Relaxed structures: Fm-3m NbC(100) on P42/mnm MoO2(001)

5 cells of NbC(100) on 2 of MoO2(001), with [031] along [110]; the film is strained by −1.8% and −1.8% in the plane and +0.6% along its normal. The learned potential PET-MAD placed the film on the substrate, for up to three pairs of terminations. DFT then relaxed up to 6 Å on each side of the interface, with the rest of the substrate held and the rest of the film rigid, and the same atoms of each slab alone.

The strained slab of Fm-3m NbC(100) alone (30 C and 30 Nb atoms), relaxed in r2SCAN+rVV10:
60
Lattice="4.912 4.912 0 -4.912 4.912 0 0 0 25.6" pbc="T T F"
C -0.992 2.728 7.156
C 2.938 4.692 7.156
C -0.009 5.675 7.156
C -2.957 6.657 7.156
C 0.973 8.622 7.156
Nb -0.009 0.763 7.336
Nb 0.973 3.71 7.336
Nb -1.974 4.693 7.336
Nb 1.956 6.657 7.336
Nb -0.992 7.64 7.336
C -0.009 0.763 9.411
C 0.973 3.71 9.411
C -1.974 4.692 9.411
C 1.955 6.657 9.411
C -0.992 7.64 9.411
Nb -0.992 2.728 9.497
Nb 2.938 4.692 9.497
Nb -0.009 5.675 9.497
Nb -2.957 6.657 9.497
Nb 0.973 8.622 9.497
Nb -0.009 0.763 11.664
C -0.992 2.728 11.721
Nb 0.973 3.71 11.664
Nb -1.974 4.692 11.664
C 2.938 4.692 11.721
C -0.009 5.675 11.721
C -2.956 6.657 11.721
Nb 1.956 6.657 11.664
Nb -0.991 7.64 11.664
C 0.973 8.622 11.721
C -0.009 0.763 13.939
Nb -0.991 2.728 13.939
C 0.974 3.71 13.939
C -1.974 4.692 13.939
Nb 2.938 4.692 13.939
Nb -0.009 5.675 13.939
Nb -2.956 6.657 13.939
C 1.956 6.657 13.939
C -0.991 7.64 13.939
Nb 0.974 8.622 13.939
Nb -0.01 0.762 16.142
Nb 0.972 3.709 16.142
Nb -1.975 4.691 16.142
Nb 1.954 6.656 16.142
Nb -0.993 7.639 16.142
C -0.992 2.726 16.2
C 2.938 4.691 16.2
C -0.01 5.673 16.2
C -2.957 6.656 16.2
C 0.973 8.621 16.2
Nb -0.991 2.728 18.283
Nb 2.938 4.692 18.283
Nb -0.009 5.675 18.283
Nb -2.956 6.657 18.283
Nb 0.974 8.622 18.283
C -0.008 0.762 18.514
C 0.974 3.709 18.514
C -1.973 4.691 18.514
C 1.957 6.656 18.514
C -0.99 7.638 18.514
